Relaxed structures from a DFT study of V on Ru's site at the intrinsic stacking fault on (111) in Ru (Fm-3m)

They can include metastable forms and reference structures, such as a clean host or a free molecule. Learned potentials proposed many of the starting structures, and made any amorphous part.

A guest at one site (Ru131V), relaxed in r2SCAN:
132
Lattice="8.0305 -4.6364 0 0 9.2729 0 0 0 23.9451" pbc="T T T"
Ru 4.016 -2.318 0.044
Ru 6.691 -2.318 0.044
Ru -0.001 0 0.044
Ru 2.678 0 0.044
Ru 5.354 0 0.044
Ru 1.338 2.319 0.044
Ru 4.016 2.319 0.044
Ru 6.692 2.318 0.044
Ru 0 4.637 0.044
Ru 2.677 4.637 0.044
Ru 5.353 4.636 0.044
Ru 1.338 6.954 0.044
Ru 5.355 -3.092 2.231
Ru 1.338 -0.772 2.229
Ru 4.013 -0.772 2.227
Ru 6.693 -0.773 2.231
Ru 0.001 1.545 2.229
Ru 2.676 1.545 2.229
Ru 5.353 1.545 2.231
Ru 1.338 3.861 2.227
Ru 4.014 3.863 2.231
Ru 6.694 3.865 2.227
Ru 0 6.183 2.231
Ru 2.677 6.183 2.231
Ru 2.678 -1.546 4.418
Ru 5.356 -1.547 4.424
Ru 1.338 0.773 4.419
Ru 4.017 0.772 4.418
Ru 6.692 0.773 4.424
Ru 0 3.093 4.418
Ru 2.677 3.093 4.418
Ru 5.351 3.09 4.424
Ru 8.029 3.09 4.418
Ru 1.338 5.412 4.424
Ru 4.015 5.409 4.424
Ru 6.691 5.409 4.418
Ru 4.015 -2.318 6.591
Ru 6.694 -2.319 6.597
Ru 0.004 0.002 6.592
Ru 2.673 0.002 6.592
Ru 5.353 0 6.591
Ru 1.338 2.314 6.592
Ru 4.014 2.317 6.597
Ru 6.692 2.319 6.591
Ru 0 4.636 6.591
Ru 2.677 4.636 6.591
Ru 5.354 4.637 6.591
Ru 1.338 6.956 6.597
Ru 5.355 -3.088 8.805
Ru 1.338 -0.773 8.8
Ru 4.009 -0.769 8.8
Ru 6.69 -0.776 8.805
Ru 0 1.546 8.8
Ru 2.677 1.546 8.8
Ru 5.352 1.548 8.805
Ru 1.338 3.856 8.8
Ru 4.017 3.861 8.805
Ru 6.699 3.867 8.8
Ru 0.003 6.182 8.805
Ru 2.673 6.182 8.805
Ru 2.678 -1.534 10.96
Ru 5.353 -1.545 10.963
V 1.338 0.773 10.979
Ru 4.006 0.766 10.96
Ru 6.692 0.773 10.963
Ru 0.011 3.086 10.96
Ru 2.666 3.086 10.96
Ru 5.354 3.091 10.963
Ru 8.029 3.103 10.96
Ru 1.338 5.409 10.963
Ru 4.015 5.409 10.963
Ru 6.702 5.402 10.96
Ru 5.356 -3.09 13.068
Ru 1.338 -0.766 13.062
Ru 4.012 -0.771 13.068
Ru 6.693 -0.775 13.068
Ru 0.006 1.542 13.062
Ru 2.671 1.542 13.062
Ru 5.351 1.546 13.068
Ru 1.338 3.86 13.068
Ru 4.015 3.861 13.068
Ru 6.696 3.866 13.068
Ru 0.002 6.184 13.068
Ru 2.675 6.184 13.068
Ru 6.688 -3.861 15.243
Ru 5.355 -1.546 15.228
Ru 8.026 -1.544 15.243
Ru 1.338 0.773 15.205
Ru 4.019 0.776 15.243
Ru 6.692 0.773 15.231
Ru 2.682 3.093 15.243
Ru 5.353 3.09 15.228
Ru 1.338 5.41 15.228
Ru 4.015 5.409 15.231
Ru 0.001 7.722 15.243
Ru 2.676 7.722 15.243
Ru 4.013 -2.317 17.438
Ru 6.695 -2.32 17.438
Ru 0.001 0.001 17.443
Ru 2.676 0.001 17.443
Ru 5.351 0.002 17.438
Ru 1.338 2.317 17.443
Ru 4.013 2.317 17.438
Ru 6.695 2.319 17.438
Ru 0 4.634 17.438
Ru 2.677 4.634 17.438
Ru 5.356 4.638 17.438
Ru 1.338 6.958 17.438
Ru 5.352 -3.091 19.615
Ru 1.338 -0.772 19.613
Ru 4.015 -0.773 19.611
Ru 6.691 -0.772 19.615
Ru 0.001 1.545 19.613
Ru 2.676 1.545 19.613
Ru 5.355 1.546 19.615
Ru 1.338 3.863 19.611
Ru 4.016 3.865 19.615
Ru 6.692 3.864 19.611
Ru -0.001 6.181 19.615
Ru 2.677 6.181 19.615
Ru 6.693 -3.863 21.805
Ru 2.676 -1.545 21.805
Ru 5.354 -1.546 21.805
Ru 1.338 0.773 21.804
Ru 4.014 0.773 21.805
Ru 6.692 0.773 21.802
Ru 0 3.09 21.805
Ru 2.677 3.09 21.805
Ru 5.353 3.091 21.805
Ru 1.338 5.409 21.805
Ru 4.015 5.409 21.802
Ru 0.001 7.728 21.805

A guest at one site (Ru131V), relaxed in r2SCAN:
132
Lattice="8.0305 -4.6364 0 0 9.2729 0 0 0 23.9451" pbc="T T T"
Ru 4.016 -2.318 0.046
Ru 6.692 -2.319 0.046
Ru 0.002 0.001 0.041
Ru 2.677 0 0.043
Ru 5.352 0.001 0.041
Ru 1.338 2.318 0.043
Ru 4.016 2.318 0.043
Ru 6.692 2.318 0.046
Ru 0 4.637 0.046
Ru 2.677 4.635 0.041
Ru 5.353 4.637 0.046
Ru 1.338 6.955 0.046
Ru 5.354 -3.091 2.232
Ru 1.337 -0.772 2.228
Ru 4.017 -0.772 2.228
Ru 6.694 -0.774 2.234
Ru 0 1.544 2.228
Ru 2.677 1.545 2.229
Ru 5.354 1.544 2.228
Ru 1.34 3.865 2.228
Ru 4.014 3.865 2.228
Ru 6.69 3.863 2.234
Ru 0 6.182 2.232
Ru 2.677 6.184 2.234
Ru 6.691 -3.863 4.419
Ru 5.354 -1.546 4.419
Ru 8.029 -1.544 4.42
Ru 1.341 0.774 4.418
Ru 4.013 0.774 4.418
Ru 6.693 0.773 4.419
Ru 2.677 3.088 4.418
Ru 5.355 3.092 4.42
Ru 1.338 5.41 4.419
Ru 4.016 5.41 4.419
Ru 0 7.726 4.419
Ru 2.677 7.725 4.42
Ru 6.694 -2.315 6.592
Ru 0.008 0.005 6.597
Ru 2.677 0.006 6.601
Ru 5.346 0.005 6.597
Ru 8.029 -0.003 6.592
Ru 1.343 2.315 6.601
Ru 4.01 2.315 6.601
Ru 6.691 2.321 6.592
Ru 2.677 4.627 6.597
Ru 5.355 4.634 6.592
Ru 1.342 6.955 6.592
Ru 4.012 6.955 6.592
Ru 5.354 -3.091 8.798
Ru 1.337 -0.768 8.801
Ru 4.016 -0.768 8.801
Ru 6.69 -0.772 8.801
Ru 0.004 1.542 8.801
V 2.677 1.545 8.781
Ru 5.35 1.542 8.801
Ru 1.343 3.862 8.801
Ru 4.01 3.862 8.801
Ru 6.694 3.865 8.801
Ru 0 6.182 8.798
Ru 2.677 6.18 8.801
Ru 6.692 -3.864 10.964
Ru 2.677 -1.541 10.956
Ru 5.354 -1.545 10.964
Ru 1.347 0.777 10.955
Ru 4.007 0.777 10.955
Ru 6.692 0.773 10.964
Ru 0.003 3.089 10.956
Ru 2.677 3.082 10.955
Ru 5.35 3.089 10.956
Ru 1.339 5.409 10.964
Ru 4.015 5.409 10.964
Ru 0 7.728 10.964
Ru 5.354 -3.091 13.072
Ru 1.339 -0.774 13.073
Ru 4.015 -0.774 13.073
Ru 6.692 -0.773 13.067
Ru 0 1.547 13.073
Ru 2.677 1.545 13.062
Ru 5.354 1.547 13.073
Ru 1.337 3.863 13.073
Ru 4.016 3.863 13.073
Ru 6.692 3.864 13.067
Ru 0 6.182 13.072
Ru 2.677 6.182 13.067
Ru 6.694 -3.864 15.236
Ru 2.677 -1.543 15.224
Ru 5.353 -1.544 15.236
Ru 1.335 0.771 15.235
Ru 4.019 0.771 15.235
Ru 6.691 0.772 15.236
Ru 0.002 3.09 15.224
Ru 2.677 3.095 15.235
Ru 5.352 3.09 15.224
Ru 1.34 5.408 15.236
Ru 4.014 5.408 15.236
Ru 0 7.729 15.236
Ru 4.016 -2.319 17.442
Ru 6.691 -2.318 17.442
Ru 0 0 17.439
Ru 2.677 0.002 17.439
Ru 5.354 0 17.439
Ru 1.34 2.317 17.439
Ru 4.014 2.317 17.439
Ru 6.693 2.318 17.442
Ru -0.001 4.638 17.442
Ru 2.677 4.636 17.439
Ru 5.354 4.638 17.442
Ru 1.338 6.953 17.442
Ru 5.354 -3.091 19.61
Ru 1.339 -0.773 19.615
Ru 4.014 -0.773 19.615
Ru 6.693 -0.773 19.615
Ru 0 1.546 19.615
Ru 2.677 1.545 19.611
Ru 5.353 1.546 19.615
Ru 1.338 3.863 19.615
Ru 4.016 3.863 19.615
Ru 6.692 3.863 19.615
Ru 0 6.182 19.61
Ru 2.677 6.182 19.615
Ru 6.692 -3.864 21.805
Ru 2.677 -1.546 21.804
Ru 5.354 -1.546 21.805
Ru 1.338 0.772 21.805
Ru 4.016 0.772 21.805
Ru 6.692 0.773 21.805
Ru -0.001 3.091 21.804
Ru 2.677 3.092 21.805
Ru 5.354 3.091 21.804
Ru 1.338 5.409 21.805
Ru 4.015 5.409 21.805
Ru 0 7.727 21.805

A guest at one site (Ru131V), relaxed in r2SCAN:
132
Lattice="8.0305 -4.6364 0 0 9.2729 0 0 0 23.9451" pbc="T T T"
Ru 4.018 -2.32 0.049
Ru 6.693 -2.317 0.043
Ru 0 0 0.042
Ru 2.677 -0.002 0.043
Ru 5.354 0 0.048
Ru 1.337 2.319 0.043
Ru 4.013 2.317 0.049
Ru 6.69 2.319 0.043
Ru 0 4.639 0.049
Ru 2.677 4.636 0.048
Ru 5.353 4.635 0.043
Ru 1.34 6.955 0.043
Ru 5.352 -3.09 2.23
Ru 1.336 -0.771 2.227
Ru 4.016 -0.772 2.228
Ru 6.691 -0.772 2.228
Ru 0 1.543 2.227
Ru 2.678 1.546 2.23
Ru 5.354 1.544 2.228
Ru 1.339 3.864 2.228
Ru 4.014 3.864 2.228
Ru 6.694 3.865 2.227
Ru 0 6.18 2.23
Ru 2.677 6.181 2.228
Ru 6.698 -3.867 4.422
Ru 2.669 -1.541 4.428
Ru 5.352 -1.546 4.42
Ru 1.333 0.77 4.422
Ru 4.016 0.774 4.42
Ru 6.693 0.771 4.42
Ru 0 3.082 4.428
Ru 2.678 3.091 4.42
Ru 5.362 3.096 4.428
Ru 1.338 5.408 4.42
Ru 4.015 5.411 4.42
Ru 0 7.734 4.422
Ru 4.016 -2.318 6.593
Ru 6.697 -2.324 6.593
V 0 0 6.586
Ru 2.669 -0.001 6.593
Ru 5.354 0 6.593
Ru 1.334 2.312 6.593
Ru 4.015 2.318 6.593
Ru 6.695 2.325 6.593
Ru 0 4.637 6.593
Ru 2.677 4.636 6.593
Ru 5.361 4.635 6.593
Ru 1.336 6.962 6.593
Ru 5.361 -3.095 8.797
Ru 1.337 -0.772 8.798
Ru 4.013 -0.775 8.8
Ru 6.695 -0.774 8.8
Ru 0 1.544 8.798
Ru 2.67 1.542 8.797
Ru 5.353 1.549 8.8
Ru 1.336 3.862 8.8
Ru 4.018 3.862 8.8
Ru 6.694 3.865 8.798
Ru 0 6.19 8.797
Ru 2.677 6.185 8.8
Ru 6.692 -3.864 10.965
Ru 2.675 -1.544 10.963
Ru 5.353 -1.546 10.962
Ru 1.339 0.773 10.965
Ru 4.015 0.773 10.962
Ru 6.693 0.773 10.962
Ru 0 3.089 10.963
Ru 2.677 3.09 10.962
Ru 5.356 3.092 10.963
Ru 1.338 5.409 10.962
Ru 4.016 5.41 10.962
Ru 0 7.727 10.965
Ru 5.355 -3.091 13.069
Ru 1.337 -0.772 13.072
Ru 4.016 -0.772 13.068
Ru 6.692 -0.772 13.068
Ru 0 1.544 13.072
Ru 2.676 1.545 13.069
Ru 5.354 1.545 13.068
Ru 1.339 3.864 13.068
Ru 4.015 3.864 13.068
Ru 6.693 3.864 13.072
Ru 0 6.183 13.069
Ru 2.677 6.181 13.068
Ru 6.692 -3.863 15.234
Ru 2.677 -1.546 15.231
Ru 5.353 -1.546 15.233
Ru 1.339 0.773 15.234
Ru 4.015 0.774 15.233
Ru 6.693 0.773 15.233
Ru 0 3.092 15.231
Ru 2.678 3.09 15.233
Ru 5.353 3.091 15.231
Ru 1.337 5.409 15.233
Ru 4.016 5.41 15.233
Ru 0 7.727 15.234
Ru 4.016 -2.318 17.44
Ru 6.692 -2.318 17.441
Ru 0 0 17.439
Ru 2.677 0 17.441
Ru 5.354 0 17.439
Ru 1.339 2.318 17.441
Ru 4.015 2.318 17.44
Ru 6.692 2.318 17.441
Ru 0 4.637 17.44
Ru 2.677 4.636 17.439
Ru 5.354 4.637 17.441
Ru 1.338 6.954 17.441
Ru 5.353 -3.09 19.613
Ru 1.339 -0.773 19.615
Ru 4.016 -0.773 19.614
Ru 6.692 -0.772 19.614
Ru 0 1.546 19.615
Ru 2.678 1.546 19.613
Ru 5.353 1.545 19.614
Ru 1.338 3.864 19.614
Ru 4.015 3.863 19.614
Ru 6.692 3.863 19.615
Ru 0 6.181 19.613
Ru 2.677 6.182 19.614
Ru 6.692 -3.864 21.802
Ru 2.676 -1.545 21.802
Ru 5.354 -1.545 21.806
Ru 1.338 0.773 21.802
Ru 4.015 0.772 21.806
Ru 6.692 0.773 21.806
Ru 0 3.09 21.802
Ru 2.676 3.091 21.806
Ru 5.354 3.091 21.802
Ru 1.339 5.409 21.806
Ru 4.015 5.409 21.806
Ru 0 7.727 21.802

A guest at one site (Ru131V), relaxed in r2SCAN:
132
Lattice="8.0305 -4.6364 0 0 9.2729 0 0 0 23.9451" pbc="T T T"
Ru 6.693 -2.317 0.044
Ru 0.008 0.005 0.05
Ru 2.677 0.005 0.048
Ru 5.345 0.005 0.05
Ru 8.029 -0.001 0.044
Ru 1.343 2.316 0.048
Ru 4.011 2.316 0.048
Ru 6.692 2.32 0.044
Ru 2.677 4.627 0.05
Ru 5.355 4.635 0.044
Ru 1.34 6.954 0.044
Ru 4.014 6.954 0.044
Ru 5.354 -3.091 2.229
Ru 1.342 -0.767 2.229
Ru 4.012 -0.767 2.229
Ru 6.693 -0.773 2.229
Ru 0.007 1.545 2.229
V 2.677 1.545 2.227
Ru 5.347 1.545 2.229
Ru 1.342 3.858 2.229
Ru 4.012 3.858 2.229
Ru 6.691 3.863 2.229
Ru 0 6.182 2.229
Ru 2.677 6.183 2.229
Ru 2.677 -1.536 4.414
Ru 5.355 -1.544 4.42
Ru 1.343 0.776 4.414
Ru 4.01 0.776 4.414
Ru 6.691 0.771 4.42
Ru 0.008 3.086 4.414
Ru 2.677 3.085 4.414
Ru 5.346 3.086 4.414
Ru 8.029 3.092 4.42
Ru 1.34 5.409 4.42
Ru 4.013 5.409 4.42
Ru 6.693 5.407 4.42
Ru 6.691 -2.318 6.594
Ru 2.677 0.004 6.596
Ru 5.355 -0.001 6.591
Ru 8.029 0.001 6.594
Ru 1.342 2.316 6.596
Ru 4.012 2.316 6.596
Ru 6.693 2.319 6.594
Ru 2.677 4.637 6.591
Ru 5.355 4.637 6.594
Ru 8.03 4.636 6.591
Ru 1.338 6.953 6.594
Ru 4.015 6.953 6.594
Ru 5.354 -3.091 8.796
Ru 1.339 -0.774 8.801
Ru 4.015 -0.774 8.801
Ru 6.689 -0.771 8.796
Ru -0.001 1.547 8.801
Ru 2.677 1.545 8.801
Ru 5.354 1.547 8.801
Ru 1.337 3.864 8.801
Ru 4.017 3.864 8.801
Ru 6.695 3.865 8.796
Ru 0 6.182 8.796
Ru 2.677 6.179 8.796
Ru 6.692 -3.864 10.961
Ru 2.677 -1.545 10.964
Ru 5.354 -1.546 10.961
Ru 1.338 0.773 10.964
Ru 4.015 0.773 10.964
Ru 6.693 0.773 10.961
Ru 0 3.091 10.964
Ru 2.677 3.091 10.964
Ru 5.354 3.091 10.964
Ru 1.338 5.41 10.961
Ru 4.015 5.41 10.961
Ru 0 7.727 10.961
Ru 5.354 -3.091 13.07
Ru 1.338 -0.773 13.071
Ru 4.016 -0.773 13.071
Ru 6.692 -0.773 13.07
Ru 0 1.545 13.071
Ru 2.677 1.545 13.072
Ru 5.354 1.545 13.071
Ru 1.339 3.864 13.071
Ru 4.015 3.864 13.071
Ru 6.692 3.864 13.07
Ru 0 6.182 13.07
Ru 2.677 6.182 13.07
Ru 6.692 -3.864 15.233
Ru 5.354 -1.546 15.233
Ru 8.03 -1.545 15.233
Ru 1.338 0.772 15.235
Ru 4.016 0.772 15.235
Ru 6.692 0.773 15.233
Ru 2.677 3.092 15.235
Ru 5.355 3.091 15.233
Ru 1.338 5.409 15.233
Ru 4.015 5.409 15.233
Ru 0 7.727 15.233
Ru 2.677 7.726 15.233
Ru 4.015 -2.318 17.441
Ru 6.692 -2.318 17.441
Ru 0 0 17.439
Ru 2.677 0 17.439
Ru 5.354 0 17.439
Ru 1.338 2.318 17.439
Ru 4.015 2.318 17.439
Ru 6.692 2.318 17.441
Ru 0 4.636 17.441
Ru 2.677 4.636 17.439
Ru 5.354 4.636 17.441
Ru 1.338 6.955 17.441
Ru 5.354 -3.091 19.618
Ru 1.337 -0.772 19.613
Ru 4.017 -0.772 19.613
Ru 6.695 -0.774 19.619
Ru 0 1.544 19.613
Ru 2.677 1.545 19.612
Ru 5.354 1.544 19.613
Ru 1.34 3.865 19.613
Ru 4.014 3.865 19.613
Ru 6.689 3.862 19.619
Ru 0 6.182 19.618
Ru 2.677 6.185 19.619
Ru 2.677 -1.546 21.806
Ru 5.355 -1.547 21.803
Ru 1.342 0.775 21.801
Ru 4.012 0.775 21.801
Ru 6.694 0.773 21.803
Ru -0.001 3.091 21.806
Ru 2.677 3.087 21.801
Ru 5.354 3.091 21.806
Ru 8.03 3.089 21.803
Ru 1.337 5.411 21.803
Ru 4.017 5.411 21.803
Ru 6.69 5.409 21.803

A guest at one site (Ru131V), relaxed in r2SCAN:
132
Lattice="8.0305 -4.6364 0 0 9.2729 0 0 0 23.9451" pbc="T T T"
Ru 4.015 -2.318 0.044
Ru 6.696 -2.325 0.044
V 0 0 0.044
Ru 2.669 0 0.044
Ru 5.354 0 0.044
Ru 1.334 2.311 0.044
Ru 4.015 2.318 0.044
Ru 6.696 2.325 0.044
Ru 0 4.636 0.044
Ru 2.677 4.636 0.044
Ru 5.362 4.636 0.044
Ru 1.334 6.962 0.044
Ru 5.362 -3.096 2.224
Ru 1.335 -0.771 2.224
Ru 4.015 -0.775 2.229
Ru 6.694 -0.772 2.229
Ru 0 1.541 2.224
Ru 2.669 1.541 2.224
Ru 5.352 1.546 2.229
Ru 1.337 3.865 2.229
Ru 4.015 3.862 2.229
Ru 6.696 3.866 2.224
Ru 0 6.191 2.224
Ru 2.678 6.183 2.229
Ru 6.695 -3.866 4.422
Ru 2.677 -1.546 4.418
Ru 5.353 -1.544 4.42
Ru 1.335 0.771 4.422
Ru 4.017 0.772 4.42
Ru 6.691 0.772 4.42
Ru 0 3.091 4.418
Ru 2.677 3.092 4.42
Ru 5.354 3.091 4.418
Ru 1.339 5.408 4.42
Ru 4.014 5.409 4.42
Ru 0 7.731 4.422
Ru 4.013 -2.317 6.588
Ru 6.691 -2.318 6.594
Ru 0 0 6.595
Ru 2.677 0.001 6.594
Ru 5.354 0 6.59
Ru 1.34 2.318 6.594
Ru 4.017 2.319 6.588
Ru 6.693 2.317 6.594
Ru 0 4.634 6.588
Ru 2.677 4.636 6.59
Ru 5.353 4.638 6.594
Ru 1.338 6.953 6.594
Ru 5.355 -3.092 8.802
Ru 1.338 -0.773 8.801
Ru 4.015 -0.772 8.799
Ru 6.692 -0.773 8.799
Ru 0 1.545 8.801
Ru 2.675 1.545 8.802
Ru 5.354 1.545 8.799
Ru 1.339 3.863 8.799
Ru 4.015 3.864 8.799
Ru 6.692 3.864 8.801
Ru 0 6.184 8.802
Ru 2.676 6.182 8.799
Ru 6.692 -3.863 10.963
Ru 2.677 -1.546 10.963
Ru 5.354 -1.545 10.962
Ru 1.339 0.773 10.963
Ru 4.016 0.773 10.962
Ru 6.692 0.773 10.962
Ru 0 3.092 10.963
Ru 2.677 3.091 10.962
Ru 5.353 3.091 10.963
Ru 1.339 5.409 10.962
Ru 4.015 5.409 10.962
Ru 0 7.727 10.963
Ru 5.353 -3.091 13.071
Ru 1.339 -0.773 13.071
Ru 4.016 -0.773 13.071
Ru 6.692 -0.773 13.071
Ru 0 1.546 13.071
Ru 2.677 1.546 13.071
Ru 5.354 1.545 13.071
Ru 1.339 3.864 13.071
Ru 4.015 3.864 13.071
Ru 6.692 3.863 13.071
Ru 0 6.181 13.071
Ru 2.677 6.182 13.071
Ru 6.692 -3.864 15.232
Ru 2.675 -1.545 15.232
Ru 5.354 -1.545 15.235
Ru 1.338 0.773 15.232
Ru 4.015 0.772 15.235
Ru 6.692 0.773 15.235
Ru 0 3.089 15.232
Ru 2.676 3.091 15.235
Ru 5.355 3.092 15.232
Ru 1.339 5.41 15.235
Ru 4.015 5.409 15.235
Ru 0 7.727 15.232
Ru 4.017 -2.319 17.445
Ru 6.693 -2.317 17.439
Ru 0 0 17.438
Ru 2.677 -0.001 17.439
Ru 5.354 0 17.443
Ru 1.338 2.319 17.439
Ru 4.013 2.317 17.445
Ru 6.691 2.318 17.439
Ru 0 4.639 17.445
Ru 2.677 4.636 17.443
Ru 5.353 4.635 17.439
Ru 1.34 6.955 17.439
Ru 5.354 -3.091 19.615
Ru 1.335 -0.771 19.611
Ru 4.017 -0.772 19.613
Ru 6.691 -0.772 19.613
Ru 0 1.542 19.611
Ru 2.677 1.546 19.615
Ru 5.353 1.544 19.613
Ru 1.339 3.865 19.613
Ru 4.014 3.864 19.613
Ru 6.695 3.866 19.611
Ru 0 6.182 19.615
Ru 2.677 6.18 19.613
Ru 6.696 -3.866 21.809
Ru 2.669 -1.541 21.809
Ru 5.352 -1.546 21.804
Ru 1.335 0.771 21.809
Ru 4.015 0.775 21.804
Ru 6.694 0.772 21.804
Ru 0 3.081 21.809
Ru 2.678 3.09 21.804
Ru 5.362 3.096 21.809
Ru 1.337 5.408 21.804
Ru 4.015 5.411 21.804
Ru 0 7.732 21.809
